Relaxed structures: amorphous Sn45In38Zn17 oxide

A learned potential made each cell by melting and quenching, and DFT then relaxed it at 0 K.

A cell of the glass, with its volume free (In14O61Sn17Zn6), relaxed in r2SCAN+rVV10:
98
Lattice="10.8888 0 0 0 10.8888 0 0 0 10.8888" pbc="T T T"
O 8.389 1.021 0.085
O 9.144 8.015 0.259
O 6.377 9.201 0.455
O 2.37 9.555 0.658
O 6.015 2.808 0.768
O 4.938 0.319 1.2
Sn 9.981 3.46 1.236
Sn 2.841 4.49 1.213
Sn 2.016 7.665 1.276
In 6.762 4.641 1.485
In 7.434 10.646 1.498
O 1.078 3.661 1.64
In 0.27 10.492 1.57
O 4.703 5.382 1.686
O 7.439 6.607 1.786
O 10.176 5.565 1.896
O 10.565 1.65 2.124
O 0.324 8.293 2.117
Sn 9.38 7.357 2.264
O 9.228 9.995 2.273
Sn 5.119 1.999 2.36
O 3.279 2.883 2.413
O 8.415 3.609 2.504
O 2.133 5.953 2.506
O 3.471 8.131 2.588
In 3.776 10.132 2.648
O 1.871 0.212 2.769
O 6.958 1.026 3.082
Sn 1.436 2.127 3.17
Zn 0.535 5.265 3.423
In 4.093 6.315 3.445
O 5.954 3.524 3.51
O 5.758 9.409 3.758
O 4.272 0.981 3.873
O 8.429 8.131 3.873
Sn 7.824 2.599 4.098
O 0.375 3.526 4.235
In 9.205 10.161 4.356
O 9.322 1.384 4.83
O 3.373 4.774 4.753
O 10.576 6.361 4.766
Sn 6.668 8.136 5.02
In 5.76 0.175 5.098
Zn 4.711 3.31 5.119
O 4.837 7.104 5.198
O 1.425 1.501 5.265
O 0.01 9.529 5.279
O 8.61 3.846 5.55
O 6.54 2.031 5.647
Zn 0.628 7.794 5.742
O 7.594 10.016 5.767
Sn 10.608 2.593 5.914
O 7.607 6.676 5.991
Sn 9.359 5.716 6.222
O 4.072 10.405 6.177
Sn 3.683 5.656 6.504
O 3.818 2.403 6.619
O 5.518 4.765 6.642
Sn 2.629 0.797 6.719
O 2.281 7.219 6.679
Zn 10.759 10.297 6.983
In 7.023 3.383 7.138
O 5.978 8.537 7.055
O 10.572 4.24 7.209
O 10.299 7.227 7.316
In 3.842 8.655 7.274
O 10.848 1.318 7.462
O 1.764 9.955 7.5
In 6.469 6.476 7.834
O 2.544 4.68 7.884
O 8.147 5.124 7.934
In 7.379 9.85 7.934
O 4.36 6.693 8.191
O 8.455 2.442 8.511
O 9.46 9.926 8.454
In 3.691 2.978 8.643
In 1.483 6.288 8.69
O 2.754 1.092 8.802
O 5.8 3.116 8.822
O 7.798 7.891 8.924
O 6.39 0.349 9.127
Sn 9.545 4.24 9.096
Sn 9.873 7.951 9.192
O 3.868 9.322 9.269
In 9.95 1.093 9.39
O 0.968 8.241 9.5
O 10.485 5.939 9.626
Sn 2.041 10.089 9.572
Sn 7.027 2.158 10.034
Zn 4.318 5.816 10
O 6.215 5.999 10.094
O 10.667 2.985 10.196
Zn 5.092 10.33 10.31
O 3.658 3.983 10.407
O 0.407 10.872 10.419
O 8.317 4.002 10.792
O 2.504 6.306 10.751
Sn 7.188 7.507 10.883

A cell of the glass, with its volume free (In14O62Sn17Zn7), relaxed in r2SCAN+rVV10:
100
Lattice="10.8751 0 0 0 10.8751 0 0 0 10.8751" pbc="T T T"
O 1.919 3.032 0.091
O 8.004 3.616 0.071
O 9.658 10.002 0.102
Sn 4.295 5.634 0.292
In 10.808 3.643 0.489
O 8.666 6.732 0.523
O 6.71 8.908 0.532
In 6.222 2.29 0.824
O 6.242 5.814 0.83
Sn 2.018 7.949 1.117
O 4.28 1.222 1.206
O 3.82 7.254 1.309
Zn 9.313 8.353 1.311
Sn 0.276 10.834 1.447
O 10.371 1.912 1.518
O 1.084 6.178 1.457
O 2.811 9.793 1.469
Sn 7.936 5.019 1.583
O 0.316 8.814 1.877
In 2.82 2.85 1.995
O 9.794 4.589 2.138
O 3.795 4.659 2.052
O 7.14 0.859 2.203
Zn 6.911 9.801 2.283
O 6.67 3.584 2.534
O 1.698 1.025 2.649
Sn 3.676 0.117 2.873
O 8.332 8.595 3.131
O 10.127 0.195 3.213
O 1.117 3.689 3.235
Sn 0.403 5.594 3.194
O 7.158 6.116 3.178
In 5.302 5.264 3.279
O 5.332 9.921 3.426
Sn 10.755 2.108 3.533
O 3.956 2.036 3.653
In 7.241 1.914 3.936
O 4.246 6.948 4.347
O 9.797 6.235 4.435
O 2.966 9.865 4.389
O 9.095 2.824 4.528
In 9.562 9.629 4.45
O 1.514 6.46 4.654
Sn 7.864 7.108 4.693
Sn 4.623 8.802 4.962
O 4.99 4.545 5.198
O 0.463 9.101 5.386
O 8.245 0.098 5.474
O 0.417 1.555 5.475
Sn 4.141 2.725 5.534
O 6.029 1.957 5.586
O 6.495 8.386 5.571
O 2.513 3.98 5.684
Sn 3.224 5.856 5.729
In 1.657 10.745 5.742
Zn 9.215 4.504 5.764
O 7.553 5.493 5.928
O 9.021 8.154 5.984
Sn 0.159 7.268 6.157
O 3.265 1.126 6.289
In 9.449 1.344 6.6
Zn 0.836 3.664 6.58
O 10.754 5.416 6.836
O 3.852 8.988 6.83
In 7.693 9.517 7.028
O 9.805 3.223 7.247
O 4.663 6.226 7.169
O 2.105 6.829 7.198
Sn 6.174 4.931 7.287
Zn 6.243 1.771 7.547
O 4.713 3.349 7.614
O 7.32 3.262 7.824
O 6.029 10.791 7.837
O 1.388 10.697 7.873
In 3.805 10.812 7.855
O 10.596 7.74 8.14
O 9.256 10.728 8.135
O 1.636 3.352 8.288
In 3.636 7.635 8.525
O 7.484 5.605 8.808
In 0.885 6.095 8.912
O 7.263 8.592 8.86
Sn 8.788 3.907 9.045
In 1.057 1.577 9.128
In 0.121 9.459 9.157
O 3.36 1.391 9.293
Sn 3.392 3.42 9.25
O 2.882 5.407 9.636
O 4.218 9.631 9.604
O 9.966 2.217 9.702
O 5.119 6.881 9.719
O 10.325 4.952 9.827
Sn 6.185 10.011 9.825
O 1.74 7.965 9.945
Zn 8.85 0.671 10.057
O 6.919 0.947 10.192
Sn 7.051 7.069 10.23
O 1.194 0.028 10.52
O 4.886 3.705 10.548
Zn 3.234 0.067 10.805

A cell of the glass, with its volume free (In14O61Sn17Zn6), relaxed in r2SCAN+rVV10:
98
Lattice="10.7286 0 0 0 10.7286 0 0 0 10.7286" pbc="T T T"
Sn 1.187 7.81 0.095
O 9.546 10.345 0.223
O 8.606 2.865 0.37
Sn 8.684 4.986 0.441
Zn 1.665 0.685 0.484
O 10.635 4.923 0.537
O 7.149 0.748 0.597
O 6.764 4.53 0.599
Sn 3.643 3.519 0.754
O 0.332 2.111 0.92
In 5.939 6.378 1.006
In 8.801 8.53 0.988
O 5.269 2.408 1.284
Sn 9.273 1.196 1.394
O 8.043 6.617 1.486
O 2.605 7.697 1.574
O 10.719 8.068 1.734
In 3.912 9.352 1.809
O 4.384 5.099 1.889
O 2.38 0.072 2.193
O 5.085 7.657 2.346
O 2.538 3.107 2.385
In 0.485 3.814 2.41
O 7.509 9.422 2.384
In 6.161 0.879 2.559
O 8.091 1.644 3.039
O 10.074 10.718 2.955
Sn 3.265 6.359 3.059
O 9.436 4.868 3.194
O 1.422 5.583 3.219
Zn 5.085 3.873 3.313
In 10.457 6.778 3.339
Zn 0.985 9.739 3.262
O 5.109 10.023 3.411
Sn 2.512 1.62 3.736
Sn 6.629 8.263 3.672
O 0.377 2.251 3.791
O 4.644 1.957 3.857
O 6.249 6.287 4.104
O 6.725 3.681 4.244
O 8.641 7.279 4.367
O 3.889 4.91 4.538
Sn 7.925 5.257 4.484
O 0.609 8.321 4.536
Sn 9.43 1.135 4.563
O 3.453 7.607 4.594
O 2.307 10.612 4.756
Zn 4.21 9.777 5.304
O 8.486 10.081 5.319
In 6.054 2.178 5.527
O 5.962 8.538 5.536
O 2.432 2.383 5.617
Zn 4.966 6.673 5.706
In 9.682 8.427 5.928
O 8.107 2.007 5.984
In 1.921 7.584 6.147
O 5.566 0.34 6.217
Sn 3.122 4.107 6.202
O 10.469 1.321 6.289
O 8.252 4.925 6.401
O 0.072 6.67 6.521
In 1.565 0.426 6.651
O 3.112 9.07 6.846
Sn 7.044 9.845 6.755
O 4.906 3.268 6.944
O 3.111 5.973 6.939
O 0.283 9.489 7.3
O 5.787 6.071 7.393
O 8.108 8.124 7.385
Zn 6.676 4.377 7.527
Sn 9.16 2.057 7.759
In 9.62 5.676 7.799
O 3.007 0.591 8.092
O 2.506 3.631 8.106
O 10.246 3.775 8.307
O 5.723 9.154 8.263
O 8.161 0.036 8.367
Sn 3.939 2.233 8.596
O 7.533 3.032 8.593
Sn 6.749 7.292 8.687
O 10.63 1.246 8.945
In 3.399 9.341 8.876
In 3.571 5.663 9.028
Sn 10.261 9.966 9.103
O 5.614 1.298 9.236
O 8.19 5.864 9.306
O 2.428 7.436 9.301
O 4.808 3.779 9.703
In 0.877 3.319 9.812
O 10.17 7.978 9.769
O 5.17 6.764 9.88
Sn 6.395 10.274 9.877
O 1.483 9.781 10.154
O 2.726 2.082 10.337
O 7.263 8.515 10.281
Sn 6.624 2.699 10.431
O 2.369 4.805 10.588
O 4.525 9.852 10.63

A cell of the glass, with its volume free (In14O60Sn16Zn7), relaxed in r2SCAN+rVV10:
97
Lattice="10.7519 0 0 0 10.7519 0 0 0 10.7519" pbc="T T T"
O 6.591 1.445 0.097
O 6.393 4.832 0.075
In 6.581 8.128 0.075
O 10.725 5.136 0.347
O 2.171 8.175 0.279
Sn 4.535 5.217 0.799
In 7.173 3.195 1.042
O 1.233 0.113 1.206
In 10.624 1.714 1.164
In 9.413 6.574 1.16
In 5.309 0.351 1.339
O 9.972 8.629 1.346
O 5.038 7.08 1.372
O 6.833 9.685 1.49
O 3.4 1.578 1.706
O 2.64 5.83 1.688
O 3.938 9.623 1.848
O 5.043 3.804 2.036
O 7.75 7.37 2.135
Sn 3.112 7.814 2.102
O 9.244 0.5 2.166
Zn 0.954 4.724 2.267
Sn 8.524 9.339 2.59
Sn 2.514 10.714 2.721
O 8.059 3.39 2.823
O 0.299 2.937 2.858
O 10.406 5.981 2.932
Zn 6.115 6.928 3.124
O 5.611 1.452 3.224
O 1.71 8.927 3.196
Sn 3.98 2.711 3.332
In 8.753 1.664 3.812
O 2.526 4.09 3.892
O 4.092 7.551 3.863
O 2.295 1.379 4.162
Zn 6.899 3.958 4.234
O 7.897 10.458 4.233
O 5.628 5.382 4.302
O 9.493 8.346 4.481
O 4.021 10.373 4.543
O 6.631 7.961 4.737
Sn 0.954 2.921 4.819
In 3.522 5.755 4.839
In 9.808 6.138 4.877
Zn 0.768 8.598 4.907
In 5.847 1.025 5.313
O 4.611 2.999 5.27
O 1.711 6.891 5.315
O 10.053 1.96 5.388
O 7.385 2.372 5.363
O 8.216 4.93 5.508
Sn 4.831 8.749 5.485
O 0.316 4.578 5.77
Sn 8.035 9.145 5.79
Sn 2.791 0.283 6.048
O 0.981 10.245 5.975
In 6.636 6.109 6.136
O 6.249 9.998 6.322
O 4.68 6.983 6.41
O 1.962 2.163 6.58
In 8.687 3.01 6.864
O 3.141 4.966 6.873
O 3.502 9.36 6.945
O 4.428 1.133 7.003
Sn 1.175 6.012 7.048
O 10.182 6.994 6.96
Sn 3.709 3.062 7.15
O 7.596 7.65 7.167
O 9.267 9.732 7.324
In 0.127 0.261 7.76
O 5.864 5.094 7.868
O 10.136 2.122 8.131
O 7.264 1.591 8.197
Sn 4.266 6.275 8.275
O 2.413 7.174 8.325
O 8.867 4.411 8.432
Sn 9.02 8.009 8.518
O 1.002 4.863 8.656
Zn 5.414 1.34 8.882
O 4.008 2.76 9.076
In 3.419 9.232 9.069
O 1.612 10.302 9.123
Zn 7.316 5.184 9.18
O 5.001 7.842 9.363
Sn 10.419 3.629 9.507
O 10.695 7.854 9.607
O 7.747 9.445 9.569
Sn 8.154 0.694 9.723
O 3.508 5.34 9.907
O 10.036 0.164 10.017
O 8.134 6.83 10.022
O 4.279 0.169 10.051
In 1.557 6.281 10.174
Zn 2.806 1.626 10.287
O 1.142 2.622 10.516
O 9.017 2.615 10.738
Sn 0.513 9.443 10.731

A cell of the glass, with its volume free (In14O61Sn17Zn6), relaxed in r2SCAN+rVV10:
98
Lattice="10.9261 0 0 0 10.9261 0 0 0 10.9261" pbc="T T T"
O 4.871 3.001 0.117
O 7.8 8.617 0.093
O 6.584 6.133 0.565
O 2.996 1.146 0.732
O 0.44 10.388 0.713
In 4.925 4.946 1.05
Sn 10.487 8.534 1.139
O 10.358 3.283 1.235
In 1.401 2.584 1.289
O 7.73 3.124 1.288
O 1.085 7.259 1.394
O 6.295 0.481 1.53
O 2.837 9.395 1.461
O 9.316 6.987 1.639
In 10.875 5.406 1.706
In 4.733 1.873 1.874
Sn 7.343 7.48 1.868
O 5.554 8.652 1.919
O 1.697 4.383 2.424
O 3.661 6.403 2.53
Sn 1.482 10.413 2.559
O 9.439 1.006 2.659
O 4.609 3.82 2.802
Sn 3.769 8.307 2.849
Sn 9.069 2.942 2.877
O 7.893 9.149 2.935
O 1.472 1.371 2.983
O 10.71 9.371 3.047
Sn 6.134 10.221 3.147
O 4.395 0.389 3.344
O 9.808 4.788 3.448
O 6.775 6.298 3.375
Sn 9.144 10.439 3.827
Sn 2.952 5.034 3.875
O 7.473 3.392 4.062
O 2.476 9.423 4.078
Zn 5.864 4.547 4.17
O 7.26 0.214 4.543
O 4.989 8.978 4.507
In 8.269 5.647 4.644
Zn 1.192 2.24 4.719
O 10.289 2.653 4.936
O 2.787 3.326 4.921
O 9.869 6.915 5.029
O 4.489 5.645 5.074
O 1.643 5.964 5.153
Sn 3.72 10.757 5.182
Zn 6.904 2.12 5.483
O 1.923 0.756 5.705
In 10.832 4.902 5.659
O 9.272 9.795 5.653
O 5.014 1.176 5.931
In 5.426 7.324 6.004
O 6.089 3.82 6.274
O 7.295 6.504 6.299
In 4.169 3.021 6.385
O 8.906 4.336 6.525
Sn 9.821 8.086 6.605
In 7.478 10.383 6.745
O 0.763 8.888 6.912
O 7.946 1.403 6.953
In 1.903 7.062 6.963
O 3.266 10.037 6.989
In 9.765 2.356 7.094
O 5.905 9.175 7.126
O 0.689 3.537 7.165
O 3.86 7.486 7.357
Sn 1.415 10.747 7.398
O 10.756 6.491 7.508
Sn 7.288 4.815 7.658
O 10.526 0.445 7.891
O 8.625 8.961 8.023
O 3.818 3.274 8.346
O 5.766 5.931 8.466
Sn 4.309 9.221 8.45
O 2.137 5.679 8.576
Zn 4.041 5.173 8.859
O 8.307 6.108 9.025
O 2.149 0.647 9.07
O 7.184 3.418 9.083
Sn 0.812 4.146 9.058
O 10 3.015 9.231
Zn 10.042 6.723 9.342
In 9.646 10.234 9.404
O 4.843 0.186 9.477
O 2.576 8.768 9.489
Sn 3.63 1.913 9.801
Sn 6.8 7.131 9.754
O 5.5 8.598 9.9
O 10.543 8.457 10.05
O 8.233 0.624 10.149
O 1.994 3.192 10.313
Sn 8.416 2.706 10.428
O 0.249 5.551 10.437
In 2.092 6.957 10.478
O 3.847 5.961 10.626
Zn 2.223 10.311 10.643
In 6.476 10.381 10.679

A cell of the glass, with its volume free (In14O61Sn17Zn6), relaxed in r2SCAN+rVV10:
98
Lattice="10.8059 0 0 0 10.8059 0 0 0 10.8059" pbc="T T T"
O 6.328 7.186 0.234
O 4.43 9.559 0.237
In 2.083 5.352 0.25
In 9.329 5.116 0.362
In 5.419 5.336 0.379
O 10.075 9.539 0.369
O 7.32 4.092 0.468
O 9.122 1.131 0.584
O 3.536 6.693 0.723
O 6.324 1.499 0.937
O 2.106 10.594 0.899
Sn 0.22 0.624 1.074
Sn 2.843 8.625 1.131
O 3.913 3.944 1.236
O 0.861 7.833 1.434
Sn 8.014 2.482 1.501
O 8.954 6.926 1.482
In 3.499 1.704 1.567
O 1.386 2.157 1.716
In 5.998 10.211 1.669
O 9.731 3.62 1.884
O 1.315 5.095 2.125
Sn 6.99 7.316 2.134
Sn 9.819 8.663 2.299
O 5.835 5.584 2.546
O 7.839 9.198 2.453
O 5.287 8.355 2.61
O 10.369 10.625 2.842
O 4.713 0.636 2.898
Sn 0.725 3.496 3.082
Sn 3.963 4.762 3.1
O 2.676 8.873 3.137
Zn 1.106 6.656 3.23
O 7.846 1.611 3.269
O 2.761 3.234 3.745
O 2.998 6.322 3.859
O 10.669 7.936 3.94
Zn 6.239 0.877 4.121
O 7.505 7.006 4.077
O 5.336 3.787 4.277
O 8.382 4.303 4.346
Sn 4.154 8.006 4.277
Sn 9.341 0.791 4.385
O 10.759 2.25 4.434
Sn 6.725 5.251 4.709
O 0.473 4.824 4.775
Zn 1.273 9.066 4.753
Zn 7.34 8.684 5.013
O 7.798 10.559 5.107
O 5.48 9.273 5.179
In 3.999 2.556 5.366
O 5.11 6.403 5.374
O 10.66 10.443 5.524
O 2.985 0.752 5.635
Sn 9.698 3.788 5.723
O 3.001 8.83 5.76
O 5.544 1.214 5.903
O 8.756 2.04 6.03
In 1.145 1.043 6.51
In 1.042 5.856 6.535
O 8.477 8.21 6.515
Sn 4.415 10.309 6.524
O 0.652 7.867 6.606
O 4.022 3.92 6.914
O 6.956 5.127 6.853
In 7.415 0.808 7.024
O 0.341 2.996 7.029
O 9.771 5.393 7.022
Sn 10.086 9.285 7.229
Sn 4.835 5.768 7.32
O 2.856 6.351 7.541
Sn 8.224 6.666 7.71
Zn 2.317 8.31 7.679
O 1.006 10.163 7.858
O 6.019 7.284 8.023
O 5.978 10.394 7.998
O 9.002 10.755 8.128
O 2.304 1.736 8.157
O 3.696 9.585 8.286
O 6.599 2.213 8.464
In 3.745 3.108 8.825
O 9.605 8.029 8.81
Sn 0.46 2.8 9.023
In 7.463 3.912 9.003
O 5.127 4.707 9.201
O 8.091 5.789 9.445
In 5.605 8.612 9.526
In 2.365 10.767 9.479
O 9.524 3.477 9.632
O 1.987 3.93 9.625
In 5.866 0.829 9.808
O 1.952 8.507 9.882
O 0.548 1.068 9.957
Zn 8.754 10.513 10.018
O 3.924 1.512 10.242
O 0.232 5.935 10.239
Sn 0.116 7.907 10.29
O 6.965 9.943 10.503
